Relaxed structures from a DFT study of interstitial H in amorphous In-Ga-Zn oxide (In:Ga:Zn = 5:1:3)

They can include metastable forms and reference structures, such as a clean host or a free molecule. Learned potentials proposed many of the starting structures, and made any amorphous part.

A periodic cell (Ga8HIn40O96Zn24, charge +1), relaxed in HSE06:
169
Lattice="12.8931 0 0 0 12.8931 0 0 0 12.8931" pbc="T T T"
In 9.735 8.453 0.012
In 1.026 10.557 0.014
O 4.013 3.911 0.119
H 1.396 6.309 0.052
In 5.687 10.212 0.163
In 6.381 6.818 0.267
O 11.497 1.472 0.386
O 1.463 2.588 0.563
Zn 0.25 4.118 0.603
O 8.836 12.558 0.606
O 4.715 11.96 0.662
O 4.262 6.826 0.785
O 1.942 12.297 0.784
O 6.061 1.891 1.035
O 1.243 5.866 0.974
O 8.216 7.272 1.113
O 0.112 9.187 1.125
O 6.976 4.823 1.233
Zn 3.125 5.254 1.198
Zn 7.996 1.375 1.259
In 3.37 2.246 1.308
O 9.384 2.823 1.288
In 9.143 4.989 1.323
O 7.204 10.179 1.559
O 4.556 9.538 1.843
Zn 0.871 7.628 1.903
O 10.525 6.398 2.017
O 9.926 9.404 1.989
In 8.817 11.299 2.256
In 11.13 1.915 2.424
O 12.262 3.885 2.391
Ga 4.205 7.819 2.42
In 3.627 11.861 2.356
Zn 11.772 9.547 2.558
O 2.719 3.874 2.731
O 3.81 1.011 2.863
O 2.459 7.76 2.958
O 7.402 0.862 3.111
Zn 5.65 1.594 3.073
In 9.066 7.637 3.086
O 0.146 1.271 3.237
O 5.276 6.479 3.184
O 10.027 12.863 3.242
In 6.656 4.977 3.292
In 11.885 5.759 3.408
In 6.194 9.838 3.369
O 8.659 5.314 3.494
O 12.47 7.798 3.454
In 0.933 3.216 3.66
O 2.276 11.207 3.815
O 5.503 3.395 3.929
O 5.172 11.607 3.962
O 11.986 10.751 4.133
O 10.197 2.46 4.225
Zn 3.798 4.365 4.207
O 7.311 8.169 4.245
O 8.074 10.828 4.198
Ga 8.71 1.348 4.257
O 4.587 8.718 4.284
Zn 2.746 9.379 4.267
In 0.521 12.447 4.37
O 0.841 5.338 4.489
Zn 2.042 6.818 4.643
Ga 5.376 7.167 5.014
O 10.067 8.202 4.956
In 9.352 4.181 5.134
In 10.306 11.883 5.105
Zn 6.77 12.147 5.245
O 11.158 5.162 5.264
O 3.732 6.085 5.317
In 12.21 8.746 5.318
O 7.83 2.799 5.401
In 3.694 12.057 5.445
O 6.504 5.57 5.472
O 1.485 8.505 5.493
O 8.526 0.184 5.703
O 1.991 0.273 5.714
O 0.763 2.993 5.775
In 8.303 9.31 5.782
O 11.965 0.032 5.962
O 3.72 3.499 6.046
In 5.94 3.566 6.085
O 5.255 0.267 6.22
Zn 2.424 2.046 6.414
Zn 10.135 6.773 6.362
In 0.127 5.196 6.53
O 3.636 10.292 6.584
In 12.097 2.04 6.713
O 5.708 7.924 6.732
O 6.769 10.63 6.725
O 9.594 10.748 6.716
Ga 3.536 5.167 6.938
O 12.018 7.115 6.907
O 12.586 10.075 6.892
Zn 8.256 1.625 7.036
O 9.014 5.244 6.98
In 7.154 6.415 7.319
In 1.733 9.537 7.266
Ga 5.258 9.648 7.259
O 10.157 2.231 7.409
O 8.639 7.982 7.434
O 1.94 5.674 7.602
Zn 12.724 12.05 7.641
O 6.372 2.354 7.696
O 5.181 5.073 7.771
Ga 5.032 1.047 7.858
Zn 10.926 10.146 7.941
Zn 8.113 11.625 7.943
O 3.258 1.49 8.112
O 12.204 3.991 8.05
O 0.037 1.154 8.441
In 10.041 4.046 8.541
O 1.475 11.33 8.503
O 8.439 0.556 8.708
Zn 11.579 7.267 8.782
O 2.165 8.438 8.93
O 5.048 9.789 9.114
O 11.308 11.769 9.064
In 1.961 0.349 9.226
In 10.503 0.787 9.234
O 6.887 6.811 9.346
O 5.74 0.409 9.4
O 10.784 8.923 9.378
O 8.115 3.944 9.451
In 8.71 8.64 9.471
O 8.09 10.591 9.591
O 10.319 5.835 9.694
In 2.039 6.352 9.687
In 7.068 2.079 9.775
In 5.369 5.176 9.831
In 0.137 3.228 9.935
Zn 5.374 11.525 9.948
O 12.849 6.623 10.04
Zn 5.466 8.13 10.005
O 10.89 2.68 10.143
O 2.044 4.218 10.088
In 2.368 10.082 10.117
O 4.055 6.712 10.274
O 3.303 11.961 10.344
O 5.223 3.226 10.531
In 8.364 5.682 10.666
Zn 11.513 10.62 10.685
O 1.348 1.6 10.823
O 0.334 9.67 11.014
O 9.818 0.397 11.179
In 3.177 2.924 11.2
Ga 11.281 5.658 11.335
O 8.601 7.702 11.291
Ga 0.114 7.896 11.418
In 8.47 11.693 11.36
O 6.509 5.404 11.632
O 12.417 4.286 11.728
O 6.419 11.75 11.66
O 7.707 2.249 11.783
O 1.757 7.178 11.83
In 9.878 2.518 12.034
O 5.62 8.452 11.97
O 10.02 10.38 11.994
O 2.934 9.857 12.127
O 9.691 4.8 12.156
O 11.44 7.313 12.216
Zn 3.543 7.908 12.151
O 12.498 11.986 12.227
Zn 3.304 12.302 12.216
O 3.876 1.3 12.292
Zn 5.728 0.483 12.63
In 6.14 3.534 12.611
In 0.579 0.889 12.745
Zn 10.72 12.526 12.803

A periodic cell (Ga8HIn40O96Zn24, charge +1), relaxed in r2SCAN:
169
Lattice="12.8931 0 0 0 12.8931 0 0 0 12.8931" pbc="T T T"
In 9.656 8.47 0.027
Zn 10.835 12.503 0.029
In 5.794 10.301 0.105
Zn 2.729 5.709 0.236
In 6.377 6.864 0.269
O 11.625 1.452 0.556
O 1.563 2.376 0.599
O 4.816 12.084 0.577
O 8.872 12.56 0.572
Zn 0.381 3.986 0.743
O 4.272 6.959 0.671
O 0.314 8.902 0.846
O 12.312 11.681 0.906
Zn 8.11 1.433 1.019
O 2.145 12.121 1.005
In 0.59 0.624 1.082
O 5.363 2.056 1.078
O 8.218 7.23 1.148
O 9.477 2.861 1.203
O 6.925 4.766 1.215
O 1.081 5.695 1.225
In 9.091 5.01 1.335
O 7.297 10.135 1.527
In 3.38 2.472 1.574
O 4.596 9.624 1.797
Zn 0.968 7.453 1.92
O 10.029 9.377 1.953
O 10.527 6.349 2.065
In 8.944 11.251 2.169
Zn 11.948 9.616 2.28
In 3.788 11.779 2.345
Ga 4.226 7.838 2.354
In 10.994 1.929 2.541
O 12.216 3.749 2.512
O 7.451 1.297 2.878
O 2.602 3.726 2.99
O 2.516 7.82 2.978
O 3.77 0.894 3.058
Zn 5.591 1.552 3.09
O 5.36 6.534 3.107
In 9.159 7.622 3.113
O 9.93 0.087 3.218
O 0.171 1.119 3.158
In 6.591 4.888 3.28
In 6.292 9.816 3.339
In 11.981 5.75 3.364
O 12.503 7.839 3.361
O 8.608 5.235 3.481
In 0.856 3.148 3.824
O 2.352 11.186 3.862
O 5.407 3.359 4.007
O 11.983 10.692 4.018
O 5.347 11.613 3.973
O 7.383 8.171 4.231
O 4.672 8.731 4.237
O 8.319 10.819 4.158
Ga 8.617 1.407 4.278
Zn 3.724 4.347 4.319
Zn 2.838 9.373 4.324
In 0.511 12.298 4.394
O 10.238 2.422 4.46
O 0.847 5.343 4.571
Zn 2.076 6.803 4.601
Ga 5.417 7.149 4.954
O 10.124 8.198 4.989
In 10.218 11.824 4.985
In 9.32 4.231 5.182
In 12.244 8.765 5.222
O 11.132 5.251 5.261
O 3.76 6.082 5.321
Zn 6.714 12.14 5.337
In 3.656 12.184 5.339
O 6.507 5.541 5.448
O 7.791 2.809 5.468
O 1.508 8.476 5.482
O 8.408 0.196 5.698
O 1.888 0.287 5.746
In 8.356 9.297 5.769
O 11.861 12.871 5.84
O 0.653 2.954 5.885
In 5.879 3.532 6.149
O 5.196 0.303 6.248
O 3.632 3.488 6.189
Zn 10.172 6.794 6.447
O 3.689 10.316 6.44
Zn 2.323 2.023 6.55
In 11.875 1.979 6.56
In 0.094 5.27 6.57
O 5.718 7.919 6.678
O 6.833 10.639 6.685
O 9.641 10.754 6.715
O 12.644 10.132 6.811
Ga 3.505 5.214 6.984
O 12.023 7.179 7.021
Zn 8.189 1.6 7.117
O 9.002 5.239 7.051
Ga 5.286 9.66 7.144
In 1.816 9.595 7.194
In 7.134 6.401 7.294
O 8.633 7.968 7.403
O 10.053 2.218 7.477
O 1.923 5.778 7.632
Zn 12.699 12.018 7.554
O 6.315 2.276 7.782
O 5.195 5.086 7.766
Ga 4.909 0.998 7.915
Zn 10.997 10.052 7.861
Zn 8.3 11.645 7.887
O 12.155 4.101 8.085
O 3.136 1.403 8.241
O 12.673 1.002 8.316
O 1.615 11.415 8.393
In 10.009 4.043 8.603
O 8.452 0.508 8.857
Zn 11.666 7.21 8.932
O 2.039 8.54 8.931
O 5.164 9.807 8.995
O 11.297 11.643 9.086
In 10.634 0.782 9.278
O 6.934 6.817 9.334
O 10.705 8.854 9.307
In 1.603 0.435 9.375
In 8.619 8.59 9.442
O 5.602 0.282 9.458
O 8.108 3.835 9.608
O 8.056 10.617 9.552
In 2.022 6.559 9.728
Zn 6.087 11.305 9.747
In 5.299 5.211 9.841
O 10.305 5.84 9.759
In 7.007 2.031 9.868
Zn 5.51 8.183 9.937
In 0.155 3.604 9.96
O 10.966 2.746 10.113
In 1.994 10.206 10.125
O 2.083 4.519 10.2
O 4.1 6.848 10.192
O 12.818 6.597 10.343
O 5.168 3.242 10.507
H 4.528 0.725 10.564
O 1.272 2.001 10.637
Zn 11.35 10.309 10.554
In 8.335 5.668 10.704
In 3.07 2.926 11.137
O 0.181 9.594 11.14
O 1.581 12.071 11.108
O 10.093 0.446 11.284
O 8.554 7.715 11.306
In 8.621 11.823 11.346
O 4.038 0.944 11.417
Ga 11.274 5.737 11.435
O 6.445 5.42 11.636
O 6.579 11.729 11.606
O 12.249 4.198 11.946
O 1.957 7.245 11.893
O 5.738 8.536 11.898
O 3.095 10.056 11.93
O 7.225 1.886 12.034
Ga 0.193 7.873 11.954
O 10.032 10.379 11.978
In 10.515 2.732 12.149
Zn 3.687 8.177 12.054
O 9.661 4.845 12.185
Zn 3.257 12.187 12.188
O 11.357 7.327 12.369
Zn 5.799 0.581 12.568
In 5.913 3.595 12.639
O 3.74 4.032 12.851
In 1.006 10.648 12.872

A periodic cell (Ga8HIn40O96Zn24, charge +1), relaxed in HSE06:
169
Lattice="12.8931 0 0 0 12.8931 0 0 0 12.8931" pbc="T T T"
In 9.654 8.45 0.009
Zn 10.83 12.56 0.025
In 5.807 10.303 0.137
Zn 2.744 5.716 0.205
In 6.382 6.865 0.237
O 11.623 1.492 0.552
O 1.545 2.376 0.618
O 4.805 12.071 0.575
O 8.882 12.547 0.584
O 4.294 6.958 0.676
Zn 0.38 3.996 0.753
O 0.324 8.915 0.858
O 12.32 11.727 0.851
Zn 8.122 1.433 1.002
O 2.134 12.126 1.008
In 0.584 0.633 1.09
O 5.341 2.081 1.058
O 8.209 7.242 1.127
O 9.473 2.879 1.174
O 6.91 4.784 1.213
O 1.104 5.697 1.197
In 9.07 5.019 1.339
In 3.363 2.49 1.56
O 7.287 10.162 1.563
O 4.606 9.607 1.807
Zn 0.966 7.44 1.917
O 10.026 9.373 1.937
O 10.498 6.341 2.101
In 8.95 11.248 2.18
Zn 11.942 9.578 2.298
In 3.784 11.814 2.348
Ga 4.229 7.828 2.36
In 10.984 1.943 2.53
O 12.211 3.762 2.527
O 7.444 1.298 2.856
O 3.774 0.919 3.014
O 2.589 3.702 3.011
O 2.518 7.804 2.977
Zn 5.587 1.593 3.064
O 5.337 6.531 3.141
In 9.154 7.651 3.097
O 9.944 0.088 3.205
O 0.161 1.119 3.158
In 6.58 4.912 3.28
In 11.944 5.744 3.401
O 12.507 7.816 3.374
In 6.274 9.813 3.352
O 8.584 5.222 3.482
In 0.838 3.148 3.827
O 2.365 11.191 3.858
O 5.424 3.38 4.016
O 12.005 10.699 4.019
O 5.334 11.604 3.979
O 7.415 8.208 4.207
O 8.359 10.833 4.161
Ga 8.597 1.421 4.254
Zn 3.723 4.32 4.33
O 4.665 8.726 4.25
Zn 2.822 9.365 4.292
O 10.175 2.455 4.388
In 0.519 12.309 4.393
O 0.818 5.338 4.592
Zn 2.049 6.799 4.604
Ga 5.353 7.129 4.983
O 10.141 8.197 4.984
In 10.223 11.86 4.98
In 9.301 4.232 5.18
In 12.249 8.775 5.217
O 11.116 5.23 5.279
O 3.726 6.066 5.334
Zn 6.715 12.135 5.345
In 3.661 12.128 5.371
O 7.781 2.818 5.481
O 6.491 5.553 5.463
O 1.505 8.487 5.479
O 8.405 0.213 5.67
O 1.913 0.265 5.728
In 8.383 9.311 5.75
O 11.877 12.881 5.846
O 0.667 2.929 5.878
O 3.65 3.477 6.196
In 5.888 3.549 6.163
O 5.187 0.258 6.271
Zn 10.176 6.789 6.437
Zn 2.354 1.998 6.531
O 3.69 10.293 6.474
In 11.934 1.966 6.63
In 0.091 5.265 6.59
O 5.706 7.907 6.681
O 6.845 10.62 6.671
O 9.652 10.77 6.695
O 12.647 10.107 6.817
Ga 3.496 5.194 6.995
O 12.023 7.154 7.028
Zn 8.211 1.609 7.1
O 8.999 5.24 7.055
Ga 5.303 9.65 7.149
In 1.816 9.577 7.202
In 7.144 6.42 7.281
O 8.623 7.988 7.395
O 10.088 2.231 7.461
O 1.92 5.758 7.648
Zn 12.697 11.996 7.568
O 6.307 2.277 7.781
O 5.183 5.08 7.767
Zn 10.99 10.048 7.849
Ga 4.924 0.989 7.92
Zn 8.322 11.642 7.889
O 12.178 4.075 8.099
O 3.147 1.371 8.234
O 12.677 0.974 8.355
O 1.609 11.4 8.395
In 10.025 4.031 8.601
O 8.466 0.527 8.819
Zn 11.669 7.211 8.937
O 2.029 8.543 8.942
O 5.206 9.798 8.995
O 11.281 11.636 9.077
In 10.622 0.768 9.293
O 6.94 6.796 9.32
O 10.697 8.849 9.291
In 1.621 0.426 9.374
In 8.621 8.598 9.432
O 5.624 0.287 9.465
O 8.141 3.814 9.619
O 8.071 10.619 9.553
In 2.026 6.564 9.74
In 5.322 5.221 9.827
O 10.324 5.814 9.761
Zn 6.102 11.305 9.759
In 7.015 2.031 9.86
Zn 5.5 8.173 9.948
In 0.162 3.593 9.979
O 10.972 2.724 10.128
In 1.956 10.204 10.131
O 2.06 4.537 10.227
O 4.104 6.829 10.185
O 12.821 6.626 10.359
O 5.174 3.263 10.495
Zn 11.329 10.302 10.548
H 4.53 0.721 10.562
O 1.316 2.013 10.606
In 8.35 5.657 10.689
In 3.095 2.944 11.102
O 1.584 12.074 11.091
O 0.164 9.608 11.157
O 10.059 0.408 11.268
O 8.565 7.699 11.274
O 4.036 0.945 11.403
Ga 11.282 5.754 11.435
In 8.618 11.786 11.379
O 6.465 5.414 11.625
O 6.587 11.706 11.625
O 12.246 4.211 11.939
O 1.964 7.269 11.888
O 5.734 8.551 11.912
O 3.055 10.063 11.926
O 7.2 1.887 12.024
Ga 0.198 7.886 11.958
O 10.002 10.331 11.962
Zn 3.682 8.208 12.092
In 10.527 2.783 12.154
O 9.665 4.875 12.196
Zn 3.244 12.188 12.19
O 11.367 7.329 12.387
Zn 5.772 0.587 12.563
In 5.911 3.603 12.631
O 3.736 4.025 12.827
In 0.999 10.659 12.878

A periodic cell (Ga8HIn40O96Zn24, charge +1), relaxed in r2SCAN:
169
Lattice="12.8931 0 0 0 12.8931 0 0 0 12.8931" pbc="T T T"
In 1.067 10.514 0.025
Zn 2.842 5.625 0.113
In 9.795 8.432 0.06
In 5.698 10.255 0.174
In 6.432 6.863 0.277
O 11.476 1.405 0.4
O 8.813 12.553 0.598
O 1.387 2.522 0.673
Zn 0.16 4.013 0.684
O 4.307 6.886 0.671
O 4.746 12.013 0.696
O 1.961 12.253 0.804
O 5.974 1.97 1.068
O 0.138 9.085 1.088
Zn 7.936 1.374 1.244
O 6.982 4.824 1.222
O 8.264 7.254 1.15
In 3.356 2.41 1.316
O 9.36 2.781 1.331
In 9.16 4.959 1.363
O 1.271 5.627 1.402
O 7.22 10.142 1.575
O 4.547 9.542 1.842
Zn 0.905 7.546 1.896
O 10.56 6.377 2.033
O 9.962 9.387 2.019
H 1.741 5.133 2.129
In 8.835 11.277 2.248
Ga 4.195 7.784 2.335
In 3.599 11.918 2.365
In 11.075 1.827 2.456
O 12.186 3.788 2.463
Zn 11.818 9.489 2.554
O 2.6 3.804 2.823
O 3.756 1.067 2.859
O 2.481 7.772 2.957
O 7.366 0.88 3.102
Zn 5.599 1.582 3.093
O 5.378 6.593 3.122
In 9.081 7.608 3.131
O 9.996 12.86 3.242
O 0.085 1.155 3.267
In 6.629 4.972 3.279
In 11.918 5.719 3.426
In 6.176 9.843 3.379
O 8.655 5.304 3.508
O 12.5 7.775 3.457
In 0.885 3.062 3.705
O 2.275 11.207 3.85
O 5.454 3.402 3.923
O 5.185 11.65 3.972
O 11.96 10.699 4.135
Zn 3.733 4.343 4.202
O 8.124 10.829 4.223
Ga 8.665 1.356 4.275
O 10.204 2.415 4.31
O 7.305 8.171 4.293
O 4.597 8.771 4.343
Zn 2.761 9.37 4.25
In 0.488 12.369 4.429
O 0.86 5.321 4.516
Zn 2.053 6.808 4.639
Ga 5.426 7.209 4.983
O 10.073 8.178 4.992
In 10.237 11.841 5.101
In 9.351 4.174 5.16
O 11.158 5.168 5.302
O 3.772 6.085 5.265
In 12.204 8.715 5.327
Zn 6.738 12.157 5.264
O 7.805 2.795 5.4
O 6.513 5.576 5.447
O 1.491 8.495 5.481
In 3.672 12.07 5.458
O 8.476 0.181 5.721
O 1.948 0.269 5.793
O 0.739 2.968 5.823
In 8.294 9.305 5.818
O 11.905 12.872 5.988
O 3.703 3.498 6.071
In 5.924 3.558 6.077
O 5.218 0.321 6.228
Zn 10.155 6.766 6.43
Zn 2.412 2.053 6.459
In 0.134 5.18 6.544
O 3.62 10.317 6.622
In 12.037 2.005 6.691
O 6.747 10.652 6.745
O 5.712 7.928 6.756
O 9.572 10.744 6.774
Ga 3.564 5.199 6.906
O 12.566 10.054 6.907
O 9.012 5.23 7.016
O 12.039 7.109 6.97
Zn 8.233 1.614 7.064
In 7.162 6.408 7.31
In 1.723 9.519 7.261
Ga 5.238 9.652 7.264
O 10.117 2.227 7.433
O 8.673 7.968 7.452
O 1.969 5.709 7.57
O 6.381 2.362 7.718
Zn 12.678 12.004 7.655
O 5.212 5.093 7.753
Ga 5.011 1.076 7.883
Zn 10.905 10.102 7.969
Zn 8.095 11.616 7.978
O 12.207 3.984 8.079
O 3.238 1.552 8.192
O 12.846 1.104 8.454
O 1.447 11.302 8.521
In 10.051 4.04 8.574
O 8.451 0.529 8.742
Zn 11.659 7.262 8.861
O 2.205 8.423 8.924
O 4.996 9.804 9.132
O 11.307 11.7 9.115
In 1.906 0.335 9.22
In 10.553 0.761 9.253
O 5.73 0.408 9.41
O 6.944 6.837 9.357
O 10.805 8.898 9.432
O 8.117 3.936 9.496
In 8.714 8.6 9.504
In 2.097 6.36 9.637
O 8.052 10.552 9.616
O 10.37 5.83 9.741
In 7.097 2.044 9.802
In 5.42 5.177 9.815
In 0.138 3.253 9.965
Zn 5.535 8.152 9.973
Zn 5.381 11.527 9.955
O 2.068 4.231 10.063
O 0.047 6.608 10.116
In 2.424 10.091 10.093
O 10.899 2.685 10.181
O 4.109 6.732 10.264
O 3.3 12.005 10.35
O 5.273 3.21 10.501
In 8.399 5.667 10.708
Zn 11.571 10.512 10.704
O 1.332 1.606 10.828
In 3.221 2.844 11.057
O 0.413 9.555 11.065
O 9.836 0.382 11.191
O 8.647 7.676 11.349
Ga 11.298 5.627 11.398
In 8.474 11.679 11.367
O 6.513 5.427 11.633
Ga 0.245 7.783 11.581
O 6.412 11.8 11.66
O 7.677 2.202 11.847
O 12.475 4.291 11.791
O 5.729 8.517 11.919
O 1.931 7.072 11.956
O 10.063 10.381 12.034
In 9.874 2.461 12.074
Zn 3.68 8.052 12.07
O 3.02 9.904 12.115
O 9.716 4.756 12.193
O 12.53 11.93 12.203
Zn 3.328 12.324 12.23
O 3.871 1.33 12.314
O 11.505 7.259 12.292
Zn 5.732 0.538 12.638
In 6.098 3.573 12.605
In 0.581 0.844 12.765
O 3.88 4.016 12.84
Zn 10.733 12.447 12.79

A periodic cell (Ga8HIn40O96Zn24, charge +1), relaxed in HSE06:
169
Lattice="12.8931 0 0 0 12.8931 0 0 0 12.8931" pbc="T T T"
In 9.769 8.434 0.041
In 1.017 10.537 0.05
Zn 2.859 5.63 0.11
In 6.43 6.855 0.242
In 5.735 10.25 0.19
O 11.478 1.425 0.401
O 1.372 2.538 0.629
O 8.825 12.541 0.609
Zn 0.154 4.031 0.697
O 4.324 6.874 0.68
O 4.717 11.969 0.689
O 1.929 12.272 0.802
O 6.033 1.949 1.027
O 8.248 7.268 1.128
O 0.147 9.099 1.122
O 6.976 4.832 1.221
Zn 7.968 1.364 1.252
In 3.306 2.427 1.312
O 9.371 2.793 1.305
In 9.144 4.956 1.363
O 1.288 5.626 1.403
O 7.232 10.163 1.585
O 4.6 9.483 1.825
Zn 0.911 7.55 1.913
O 9.957 9.381 2.008
H 1.74 5.127 2.13
O 10.536 6.358 2.057
In 8.842 11.275 2.261
Ga 4.209 7.759 2.35
In 3.591 11.962 2.364
In 11.078 1.838 2.45
O 12.187 3.805 2.481
Zn 11.805 9.479 2.573
O 3.782 1.095 2.81
O 2.57 3.789 2.849
O 2.492 7.764 2.963
O 7.373 0.891 3.106
Zn 5.62 1.625 3.051
In 9.076 7.615 3.112
O 5.346 6.556 3.162
O 10.009 12.846 3.241
O 0.077 1.177 3.28
In 6.63 4.985 3.278
In 6.176 9.836 3.374
O 8.641 5.294 3.507
In 11.898 5.722 3.451
O 12.499 7.761 3.474
In 0.855 3.083 3.738
O 2.279 11.211 3.819
O 5.474 3.417 3.927
O 5.162 11.637 3.951
O 11.977 10.708 4.145
Zn 3.741 4.33 4.201
Zn 2.766 9.372 4.229
O 8.093 10.834 4.212
Ga 8.658 1.364 4.278
O 10.167 2.437 4.258
O 7.33 8.178 4.264
O 4.604 8.761 4.336
In 0.502 12.382 4.412
O 0.838 5.327 4.547
Zn 2.041 6.813 4.65
Ga 5.391 7.191 5.003
O 10.086 8.178 4.98
In 10.269 11.87 5.103
In 9.343 4.179 5.156
O 11.152 5.148 5.31
O 3.752 6.074 5.284
In 12.217 8.718 5.335
Zn 6.751 12.143 5.256
O 7.812 2.802 5.421
O 6.51 5.577 5.464
O 1.5 8.513 5.485
In 3.689 12.045 5.455
O 8.498 0.185 5.713
O 1.984 0.265 5.736
O 0.741 2.96 5.841
In 8.31 9.309 5.79
O 11.934 12.882 5.98
O 3.722 3.488 6.068
In 5.935 3.569 6.087
O 5.23 0.275 6.239
Zn 2.434 2.035 6.44
Zn 10.155 6.768 6.416
In 0.129 5.178 6.566
O 3.637 10.31 6.621
In 12.075 1.991 6.738
O 5.711 7.921 6.748
O 6.771 10.636 6.731
O 9.59 10.743 6.734
Ga 3.56 5.176 6.913
O 12.585 10.037 6.916
O 9.019 5.235 7.014
O 12.036 7.096 6.97
Zn 8.257 1.618 7.06
In 7.169 6.419 7.304
In 1.748 9.524 7.263
Ga 5.263 9.65 7.261
O 10.153 2.231 7.437
O 8.658 7.982 7.441
O 1.971 5.683 7.59
O 6.374 2.353 7.711
Zn 12.678 11.995 7.663
O 5.204 5.077 7.756
Ga 5.024 1.056 7.878
Zn 10.907 10.102 7.949
Zn 8.116 11.61 7.968
O 12.229 3.979 8.107
O 3.246 1.512 8.168
O 12.858 1.062 8.459
O 1.454 11.308 8.518
In 10.068 4.037 8.571
O 8.464 0.54 8.729
Zn 11.665 7.256 8.869
O 2.209 8.449 8.938
O 5.062 9.8 9.116
O 11.287 11.701 9.106
In 1.915 0.339 9.221
In 10.548 0.758 9.266
O 6.936 6.816 9.343
O 5.741 0.406 9.411
O 10.791 8.891 9.405
O 8.141 3.93 9.475
In 8.711 8.608 9.488
In 2.107 6.369 9.638
O 8.096 10.562 9.612
O 10.381 5.815 9.746
In 7.097 2.051 9.785
In 5.416 5.168 9.807
In 0.144 3.29 10.007
Zn 5.499 8.135 9.974
Zn 5.361 11.527 9.964
O 2.067 4.242 10.115
O 0.073 6.631 10.113
In 2.332 10.107 10.12
O 10.916 2.672 10.19
O 4.104 6.702 10.247
O 3.279 11.989 10.351
O 5.265 3.214 10.507
In 8.392 5.66 10.679
Zn 11.525 10.494 10.69
O 1.332 1.615 10.815
In 3.223 2.849 11.084
O 0.37 9.561 11.088
O 9.816 0.382 11.19
O 8.648 7.668 11.316
Ga 11.261 5.638 11.422
In 8.471 11.678 11.368
O 6.52 5.415 11.62
Ga 0.246 7.781 11.584
O 6.417 11.783 11.672
O 7.7 2.244 11.8
O 12.449 4.318 11.806
O 5.7 8.522 11.926
O 1.936 7.097 11.975
O 10.032 10.363 12.024
In 9.865 2.475 12.06
Zn 3.657 8.108 12.149
O 2.942 9.93 12.125
O 9.69 4.775 12.194
O 12.513 11.949 12.213
Zn 3.301 12.306 12.234
O 3.848 1.324 12.329
O 11.495 7.274 12.29
Zn 5.695 0.514 12.649
In 6.119 3.565 12.598
In 0.568 0.856 12.747
Zn 10.723 12.477 12.792
O 3.893 4.003 12.86
